Relaxed surfaces of ScCrTeO6 (P321)

Miller indices refer to the conventional cell with roughly a = 8.6 Å, c = 4.7 Å. A slab's termination, or an adsorbate's site, needn't be the most stable one. Unless it was free, the lattice is the bulk crystal's, which may come from another functional.

A (10-11) slab (9 Cr, 54 O, 9 Sc and 9 Te atoms, net moment 7 μB), relaxed in r2SCAN with the first 33 atoms held:
81
Lattice="8.6215 0 0 4.3117 8.8068 0 0 0 26.7895" pbc="T T F"
O 5.715 1.739 11.42
O 2.916 1.755 11.41
Cr 5.99 3.716 11.394
O 2.917 5.677 11.377
O 5.717 5.692 11.366
O 8.555 5.752 11.621
Sc 7.053 7.259 11.932
Cr 1.315 1.785 12.602
O 5.58 8.574 12.603
Te 4.31 1.613 12.725
O 8.611 8.498 12.702
O 4.531 3.524 12.775
O 11.443 8.25 12.806
O 7.265 3.662 12.928
O 10.045 3.76 12.866
Sc 3.139 4.955 13.373
Te 8.622 4.955 13.373
O 7.265 6.248 13.818
O 2.82 1.661 13.94
O 10.045 6.15 13.88
O 8.611 1.411 14.045
O 4.532 6.386 13.971
Te 4.312 8.296 14.022
O 5.579 1.337 14.143
Cr 9.938 8.125 14.145
Sc 7.052 2.651 14.815
O 8.554 4.159 15.126
O 5.717 8.17 15.326
O 11.539 8.155 15.337
O 2.916 4.233 15.37
O 5.715 4.216 15.38
Cr 5.99 6.193 15.353
O 8.555 8.229 15.581
O 7.138 7.962 7.451
O 8.276 3.316 7.691
Sc 7.23 4.901 8.256
O 5.564 6.125 8.595
Te 8.712 8.12 8.561
O 8.751 5.986 8.723
O 4.348 1.192 8.753
O 1.471 1.324 8.817
Cr 5.794 8.125 8.787
O 2.83 5.719 8.857
O 7.346 1.111 9.041
Te 8.597 2.458 9.347
Sc 3.119 2.493 9.512
O 10.022 3.698 9.834
O 7.266 3.788 9.956
O 4.585 3.906 9.969
Te 4.292 5.822 10.025
O 7.276 7.96 9.967
Cr 9.986 5.727 10.106
O 9.974 7.645 10.149
O 4.377 7.74 10.139
Sc 7.097 0.187 10.785
O 8.634 1.716 11.176
Sc 2.731 0.968 15.823
Cr 9.977 4.227 16.624
O 4.308 2.148 16.674
Te 4.29 4.091 16.719
O 7.226 1.935 16.786
O 1.312 2.209 16.763
O 4.601 6.019 16.787
O 7.266 6.145 16.842
O 10.074 6.219 16.785
Sc 11.754 7.385 17.151
Te 8.678 7.402 17.312
O 7.294 8.741 17.758
O 2.836 4.249 17.891
O 10.093 8.594 17.861
O 4.452 8.785 17.874
Cr 5.76 1.795 17.955
O 5.597 3.784 18.142
Te 8.63 1.976 18.178
O 8.651 3.898 18.183
Sc 7.037 5.273 18.662
Cr 5.93 8.467 18.917
O 8.508 6.609 18.991
O 7.127 1.827 19.299
O 1.297 1.365 19.513
O 5.828 6.901 19.494

A (30-32) slab (18 Cr, 108 O, 18 Sc and 18 Te atoms, net moment 18 μB), relaxed in r2SCAN:
162
Lattice="8.6215 0 0 0.002 20.4776 0 0 0 26.0301" pbc="T T F"
O 2.343 20.154 7.393
O 2.859 6.26 7.643
O 1.233 15.465 8.329
O 4.246 1.71 8.353
O 4.402 8.486 8.403
Te 4.364 20.239 8.398
O 1.427 1.973 8.602
O 1.447 8.411 8.595
Cr 1.41 0.066 8.731
O 7.373 1.922 8.652
O 3.717 15.084 8.67
O 1.403 4.465 8.788
Te 4.234 6.696 8.831
Sc 2.591 16.897 8.824
Sc 3.224 3.212 8.9
Sc 2.75 9.823 8.934
Cr 1.883 13.965 8.933
O 1.197 18.481 8.923
O 4.644 4.793 8.996
Cr 1.422 6.644 8.98
O 4.355 11.375 9.04
O 1.447 11.489 9.011
O 4.184 18.219 9.012
Te 8.603 3.248 9.071
O 7.396 4.66 9.057
O 7.166 11.3 9.153
O 7.078 18.038 9.199
O 2.893 20.466 9.825
O 5.85 6.773 9.883
O 0.153 13.535 9.906
O 5.564 20.221 9.979
O 8.577 20.325 10.048
Cr 5.584 11.669 10.142
O 5.739 13.692 10.094
O 2.934 6.677 10.206
O 8.596 6.882 10.342
Te 0.043 11.638 10.283
Te 8.523 18.398 10.332
Cr 6.037 4.847 10.428
Sc 7.16 8.419 10.388
Cr 5.57 18.237 10.402
Sc 6.934 1.133 10.533
O 2.891 13.595 10.5
Te 4.297 14.919 10.489
O 5.714 16.202 10.545
Sc 7.449 14.945 10.569
O 5.618 9.724 10.702
O 5.708 2.909 10.803
O 0.044 9.745 10.793
O 2.966 16.341 10.773
O 0.199 16.513 10.766
O 8.591 2.773 10.866
O 2.916 2.944 10.909
O 2.858 9.523 10.968
O 7.25 11.968 11.562
O 1.339 18.566 11.665
O 7.151 18.554 11.68
O 4.553 4.917 11.842
O 1.311 11.656 11.789
O 4.449 11.684 11.797
O 4.224 18.655 11.94
Sc 2.77 20.158 11.905
O 1.42 5.13 11.953
O 7.261 5.078 12.026
Te 4.353 9.796 12.131
Te 4.371 3.034 12.184
Cr 1.378 3.156 12.163
Te 0.006 6.413 12.225
Cr 1.635 16.646 12.161
Sc 3.13 6.37 12.329
O 7.245 7.775 12.343
Cr 1.332 9.706 12.263
O 4.376 1.116 12.396
O 4.316 14.52 12.371
O 1.379 1.158 12.463
O 1.415 7.694 12.497
O 4.506 7.91 12.479
Sc 2.754 12.972 12.48
O 7.225 0.851 12.614
O 1.416 14.703 12.582
O 7.25 14.656 12.584
O 2.914 3.302 13.42
O 5.727 9.926 13.452
O 2.94 9.975 13.451
O 5.727 16.936 13.537
O 0.066 3.036 13.638
O 5.69 2.995 13.57
Sc 7.063 11.657 13.554
O 0.196 16.719 13.555
O 0.005 10.11 13.663
O 2.935 16.855 13.69
Sc 7.442 18.259 13.704
Te 0.061 1.117 13.849
Cr 5.643 14.925 13.771
Te 4.318 18.218 13.809
Cr 5.689 0.996 13.871
Cr 5.945 7.982 13.874
Te 0.043 14.833 13.904
O 2.951 19.552 14.008
Sc 7.08 4.471 14.13
O 8.533 5.975 14.094
O 5.733 19.5 14.081
O 0.137 12.945 14.238
O 5.621 12.975 14.246
O 0.244 19.712 14.191
O 2.838 6.076 14.354
O 5.647 6.063 14.369
O 2.939 12.663 14.472
O 7.228 1.209 15.125
O 7.168 15.107 15.066
O 1.399 1.242 15.23
O 4.281 1.381 15.168
O 4.355 14.885 15.242
O 4.508 8.117 15.267
O 7.277 8.288 15.261
O 1.308 14.906 15.332
Sc 2.623 3.018 15.501
O 1.403 8.427 15.488
Sc 3.138 9.685 15.465
Te 8.607 9.711 15.545
O 7.201 11.035 15.535
Cr 1.258 6.393 15.631
Sc 2.851 16.211 15.645
Cr 1.726 19.781 15.608
Te 4.211 6.231 15.703
O 4.287 17.748 15.692
Te 4.354 12.992 15.752
O 7.246 17.953 15.828
O 1.428 10.937 15.94
Cr 1.274 12.96 15.892
O 4.264 4.304 15.986
O 1.252 4.409 16.055
O 4.463 11.095 16.127
O 1.539 17.856 16.15
O 7.201 4.164 16.209
O 2.765 6.592 16.834
O 2.856 13.33 16.883
Te 4.292 0.904 16.963
O 8.493 6.41 17.022
O 5.758 13.141 17.024
O 0.045 13.254 16.995
O 0.336 19.838 17.037
O 3.088 19.968 16.976
Sc 7.535 0.941 17.133
O 5.505 6.149 17.111
Cr 6.193 10.664 17.101
Sc 7.062 14.806 17.1
Cr 5.734 17.986 17.053
Sc 6.9 7.732 17.209
Te 8.545 17.933 17.204
O 5.716 20.165 17.242
Cr 5.722 4.086 17.304
O 3.062 2.229 17.382
O 5.738 2.179 17.433
O 8.027 9.545 17.364
O 5.759 16.22 17.438
Te 0.052 4.391 17.636
O 0.09 16.143 17.632
O 8.557 2.442 17.681
O 5.542 9.164 17.704
O 7.167 18.371 18.39
O 6.653 4.476 18.641

A (10-11) slab (9 Cr, 54 O, 9 Sc and 9 Te atoms, net moment 7 μB), relaxed in r2SCAN with the first 33 atoms held:
81
Lattice="8.6215 0 0 4.3117 8.8068 0 0 0 26.5789" pbc="T T F"
O 8.554 4.159 11.209
Cr 5.99 6.193 11.437
O 5.717 8.17 11.41
O 11.539 8.155 11.42
O 2.916 4.233 11.453
O 5.715 4.216 11.463
O 8.555 8.229 11.664
Sc 2.741 0.93 11.975
O 1.269 2.245 12.646
Cr 9.937 4.262 12.645
O 4.299 2.169 12.745
O 7.131 1.921 12.849
Te 4.31 4.091 12.768
O 4.531 6.001 12.818
O 10.045 6.238 12.91
O 7.265 6.139 12.972
Te 8.622 7.433 13.417
Sc 11.76 7.433 13.417
O 10.045 8.627 13.923
O 7.265 8.726 13.861
O 0.22 0.057 14.014
O 2.82 4.138 13.984
Te 8.621 1.967 14.065
O 8.611 3.889 14.089
Cr 5.626 1.796 14.188
O 5.579 3.814 14.187
Sc 7.052 5.128 14.858
O 8.554 6.636 15.169
O 1.406 1.841 15.37
O 7.227 1.826 15.38
O 5.715 6.694 15.423
O 11.537 6.71 15.413
Cr 5.99 8.671 15.397
O 5.991 5.395 7.219
O 5.618 2.148 7.288
O 2.801 1.745 7.521
O 3.177 5.837 7.495
Cr 5.945 3.87 7.844
O 8.537 5.812 7.819
Sc 7.042 7.094 8.105
Te 4.319 1.595 8.621
O 8.645 8.478 8.631
O 5.598 8.595 8.655
Cr 1.45 1.781 8.856
O 4.495 3.561 8.938
O 10.059 3.753 8.947
O 11.449 8.117 8.903
O 7.311 3.636 9.032
Sc 3.139 5.122 9.282
Te 8.7 4.987 9.472
O 5.628 1.348 10.047
O 2.911 1.614 10.038
O 7.259 6.225 9.955
O 4.634 6.374 10.047
O 8.612 1.409 10.142
O 10.059 6.165 10.058
Cr 9.981 8.135 10.143
Te 4.298 8.273 10.056
Sc 7.04 2.614 10.886
O 4.363 1.904 15.717
Sc 2.765 3.352 15.878
O 4.349 4.655 16.396
O 9.917 4.617 16.739
Cr 9.946 6.707 16.651
Te 4.264 6.533 16.752
O 7.282 8.751 16.791
O 7.115 4.304 16.955
O 4.704 8.41 16.988
O 10.058 8.683 17.009
Sc 7.535 1.062 17.214
Te 4.355 1.108 17.506
Cr 5.358 3.939 17.777
O 3.519 2.808 17.894
O 11.428 6.593 17.927
O 8.796 2.351 17.956
O 8.528 6.405 17.958
O 5.933 2.145 18.102
Te 8.667 4.243 18.121
O 5.468 5.979 18.213
Sc 7.028 7.515 18.328
O 3.821 0.246 19.094

A (01-11) slab (9 Cr, 54 O, 9 Sc and 9 Te atoms, net moment 8.7 μB), relaxed in r2SCAN with the first 32 atoms held:
81
Lattice="8.6206 0 0 -4.3103 8.8075 0 0 0 26.6728" pbc="T T F"
O -2.821 6.906 11.107
O 1.356 2.312 11.219
O 7.197 2.41 11.157
Sc 1.569 0.173 11.303
O 4.089 2.39 11.41
Cr 2.631 3.716 11.841
O 4.089 5.042 12.273
Sc 1.569 7.259 12.38
O -1.423 5.022 12.525
O 1.356 5.12 12.463
O 5.799 0.526 12.576
O 3.041 0.202 12.779
O 0.011 0.321 12.754
Te 4.31 1.599 13.15
Cr 7.306 1.784 13.05
O 2.905 2.828 13.607
O 5.705 2.843 13.597
O 0.067 3.03 13.771
Te 0 4.955 13.821
Sc 5.482 4.955 13.821
O 0.067 6.879 13.872
O -2.915 7.066 14.046
O 2.905 7.082 14.036
Te 4.31 8.31 14.493
Cr -1.315 8.126 14.593
O 4.321 0.78 14.888
O 7.352 0.9 14.864
O 1.489 0.576 15.067
O -1.423 4.887 15.117
O 1.356 4.789 15.179
Sc 1.569 2.65 15.263
O 4.089 4.867 15.37
O 3.716 0.074 7.452
Cr 2.914 1.526 8.209
O 4.105 2.672 8.295
O 1.382 2.682 8.439
O 1.497 6.881 8.421
O 7.214 2.502 8.607
Sc 1.58 4.837 8.707
O -1.224 6.45 8.799
O 4.147 6.588 8.795
Te -0.078 7.898 9.064
Cr 2.957 8.035 9.219
O 5.662 0.345 9.467
O 2.936 0.443 9.721
O 0.101 0.5 9.749
Sc 5.536 2.487 9.82
Te -0.037 2.431 9.853
O 0.098 4.398 9.908
O 2.909 4.567 10.094
O 5.73 4.578 10.064
Te 4.363 5.816 10.513
Cr -1.289 5.682 10.612
O 0.067 7.124 10.846
O 3.026 7.205 10.913
Cr 2.633 6.2 15.823
O 4.098 7.511 16.222
Sc 5.934 0.931 16.426
O -1.364 7.599 16.436
O 1.406 7.63 16.509
O 5.85 3.014 16.571
O 3.054 2.668 16.706
O 0.163 2.839 16.83
Cr -1.279 4.254 17.029
Te 4.355 4.087 17.155
O 0.04 5.578 17.345
O 2.883 5.287 17.573
O 5.718 5.357 17.561
Sc -2.967 7.483 17.65
O 4.437 0.564 17.939
O 7.275 0.813 17.906
Te 0.027 7.454 17.864
O 1.458 0.718 18.114
Cr 3.002 1.852 18.43
Te -0.044 1.97 18.588
O 4.313 3.202 18.808
Sc 1.199 4.898 18.804
O -0.832 3.788 18.866
O -1.478 7.336 18.964
O 1.73 2.95 19.247
O 1.181 6.852 19.232

A (11-21) slab (12 Cr, 72 O, 12 Sc and 12 Te atoms, net moment 11.9 μB), relaxed in r2SCAN with the first 42 atoms held:
108
Lattice="9.8056 0 0 -1.5642 9.6792 0 0 0 27.3627" pbc="T T F"
O 2.673 1.992 11.504
O -0.768 5.254 11.528
O 5.065 8.556 11.659
Sc 7.21 4.276 11.752
Sc 3.071 7.8 11.752
Sc 0.845 0.993 12.044
O 1.273 6.678 12.009
O 5.195 3.627 12.135
O 8.753 0.147 12.209
Cr 4.494 1.765 12.288
Cr 1.024 4.718 12.289
O 6.208 5.965 12.63
Cr 6.72 7.893 12.556
O 2.38 9.54 12.669
O 0.294 2.924 12.769
Te 4.45 5.228 12.905
O 6.327 1.278 12.979
O -1.189 7.513 13.05
O 2.751 4.38 13.23
O 3.764 6.897 13.577
O 7.638 3.787 13.786
O 1.518 0.402 13.926
O 0.25 5.068 14.119
O 3.817 1.906 14.16
O 6.111 8.505 14.356
Te 3.331 0.074 14.48
Te -0.447 3.315 14.499
O 4.898 4.605 14.672
O 1.457 7.867 14.696
O 8.855 1.49 14.827
Sc 6.86 0.734 14.92
Sc -0.371 6.89 14.92
Sc 3.07 3.607 15.212
O 3.498 9.292 15.177
O 7.42 6.241 15.303
O 1.172 2.761 15.377
Cr 6.719 4.378 15.456
Cr 3.249 7.332 15.456
Cr 0.704 0.827 15.723
O 6.169 2.474 15.837
O -1.372 8.579 15.798
O 2.519 5.537 15.937
O 1.526 8.122 7.515
O 5.162 4.758 7.564
O 3.924 9.504 7.734
O 7.57 6.435 7.832
Te 7.041 4.622 7.99
O 1.618 3.356 8.095
O 6.894 2.475 8.3
Te 3.232 7.861 8.286
O 2.832 5.968 8.428
O -1.071 9.067 8.391
Sc 5.061 1.611 8.675
O 8.876 4.022 8.745
Sc 0.887 5.11 8.724
O 4.957 7.234 8.83
O 2.944 1.001 8.887
Sc 7.082 8.07 8.868
Cr 0.54 8.837 9.046
Cr 8.543 2.213 9.213
Cr 4.516 5.26 9.271
O 4.005 3.303 9.434
O 0.118 6.916 9.51
O 7.899 0.325 9.607
Te 2.224 2.598 9.696
O 6.4 4.828 9.809
O 2.496 8.385 9.909
O 0.504 1.796 10.09
O 1.58 4.299 10.463
O 5.422 1.161 10.621
O 7.527 7.462 10.77
O 7.816 2.458 10.956
O 0.017 8.975 10.976
O 3.916 5.912 11.171
Te 7.144 0.676 11.336
Te -0.454 7.141 11.319
O 8.551 3.896 16.148
Te 6.685 7.827 16.061
O 2.596 0.426 16.24
O 4.98 6.984 16.374
O 5.981 9.499 16.732
O 0.062 6.417 16.915
O 3.753 2.952 17.051
O 6.069 4.527 17.335
O 2.51 7.695 17.282
O 0.052 1.458 17.401
Te 5.612 2.696 17.722
Te 1.787 5.94 17.712
O 7.159 7.217 17.813
O 5.235 0.78 17.985
O 1.26 4.108 17.993
Sc 1.845 9.522 18.013
Sc 8.999 3.509 18.231
O 7.306 2.202 18.427
Sc 5.218 6.405 18.362
Cr -0.841 6.842 18.546
Cr 7.082 0.108 18.58
O 3.391 5.339 18.602
Cr 2.959 3.372 18.717
O -0.126 8.872 18.693
O 2.416 1.457 19.021
O 8.452 5.23 19.007
Te 0.523 0.831 19.079
O 4.896 8.138 19.083
O 0.94 6.62 19.245
O 4.744 3.126 19.348
O 7.215 9.562 19.538
O 0.04 2.433 19.871

A (10-12) slab (15 Cr, 90 O, 15 Sc and 15 Te atoms, net moment 15 μB), relaxed in r2SCAN with the first 61 atoms held:
135
Lattice="8.6215 0 0 0.0019 15.6454 0 0 0 28.019" pbc="T T F"
Te 4.312 4.463 11.632
O 2.956 8.776 11.63
O 5.735 8.887 11.595
O 8.554 0.181 11.653
Cr 1.316 4.266 11.708
O 2.916 0.191 11.908
O 5.715 0.172 11.913
O 4.301 6.316 12.142
O 7.132 6.584 12.103
O 1.269 6.219 12.218
Cr 5.99 2.091 12.388
Te 4.312 9.915 12.388
Sc 7.45 9.915 12.388
O 4.301 13.513 12.635
O 1.271 13.611 12.559
O 7.133 13.246 12.673
O 2.917 3.993 12.869
O 5.717 4.011 12.862
O 8.555 4.003 13.124
O 2.956 11.053 13.146
Te 4.312 15.366 13.144
Cr 1.317 15.563 13.068
Sc 2.742 7.321 13.2
O 5.735 10.942 13.181
O 0.222 11.148 13.329
O 4.531 1.556 13.676
O 1.423 1.762 13.824
Sc 7.053 5.383 13.806
O 7.265 1.651 13.859
O 4.244 8.701 13.882
Cr 5.628 12.786 13.937
Te 0.002 12.983 13.861
O 1.406 8.692 14.142
O 7.227 8.711 14.137
O 2.822 15.104 14.332
O 5.581 14.739 14.447
O 8.613 14.836 14.371
Te 0 2.789 14.617
Sc 3.139 2.789 14.617
Cr 1.681 10.611 14.617
O 5.58 6.485 14.788
O 2.822 6.12 14.902
O 8.611 6.387 14.864
O 1.407 12.531 15.091
O 7.229 12.513 15.098
Cr 5.627 8.438 15.297
Sc 7.052 0.195 15.429
O 1.424 3.817 15.41
O 7.265 3.928 15.375
Te 0.001 8.24 15.373
O 4.245 12.523 15.353
O 4.532 4.023 15.558
O 0.221 10.076 15.905
Sc 2.743 13.903 16.035
O 8.554 1.575 16.111
Te 4.312 5.858 16.09
O 2.956 10.171 16.088
O 5.735 10.282 16.053
Cr 1.317 5.661 16.166
O 2.916 1.585 16.366
O 5.715 1.567 16.371
O 2.754 14.447 7.447
O 1.097 12.408 7.99
O 6.999 11.706 8.224
O 4.428 12.25 8.172
O 8.287 2.656 8.706
Te 4.108 14.041 8.667
Cr 1.285 14.124 8.699
O 0.427 9.765 8.823
O 4.378 0.187 9.163
Te 8.588 11.548 9.235
O 1.456 0.456 9.293
O 7.327 0.194 9.419
Cr 5.679 11.674 9.522
Sc 7.181 3.985 9.593
O 7.17 7.189 9.705
O 1.439 7.425 9.691
O 8.542 13.403 9.923
O 2.714 13.712 9.931
O 5.519 13.504 9.971
Te 8.589 1.381 10.084
Sc 3.124 1.343 10.227
Cr 1.528 9.276 10.245
O 5.562 5.118 10.301
O 0.054 4.987 10.387
O 2.828 4.603 10.489
O 7.224 11.085 10.641
O 1.382 11.189 10.624
Te 0.064 6.875 10.804
O 1.39 2.423 10.905
Cr 5.741 6.999 10.947
O 4.229 11.118 10.891
Sc 7.092 14.484 10.89
O 7.261 2.544 11.009
O 4.594 2.614 11.072
O 0.193 8.697 11.506
Sc 2.676 12.447 11.534
O 7.142 8.049 16.62
O 1.225 7.607 16.737
O 4.339 7.668 16.715
Sc 7.428 11.352 16.669
Cr 6.001 3.47 16.804
Te 4.329 11.3 16.864
O 7.256 14.65 17.167
O 1.334 14.907 17.164
O 4.286 14.913 17.158
O 5.712 5.379 17.349
O 2.922 5.336 17.358
Cr 1.317 1.242 17.52
Te 4.296 1.126 17.636
O 0.018 5.375 17.606
O 2.984 12.478 17.629
Sc 2.658 8.916 17.658
O 5.785 12.32 17.666
O 0.128 12.399 17.807
Sc 7.136 6.571 18.048
O 4.657 2.97 18.174
O 1.138 3.058 18.174
O 7.204 3.137 18.298
O 4.199 10.114 18.306
Cr 5.789 14.216 18.264
Te 0.087 14.252 18.506
Sc 2.851 3.771 18.733
O 1.436 9.982 18.75
O 2.832 1.257 18.832
Cr 1.632 11.763 18.78
O 0.111 0.52 18.936
O 5.556 0.457 18.966
Te 8.564 4.222 19.251
Sc 7.195 1.574 19.564
O 1.381 13.534 19.643
O 7.164 13.985 19.57
O 7.425 5.624 19.787
O 1.598 4.797 19.935
O 8.154 2.968 20.6
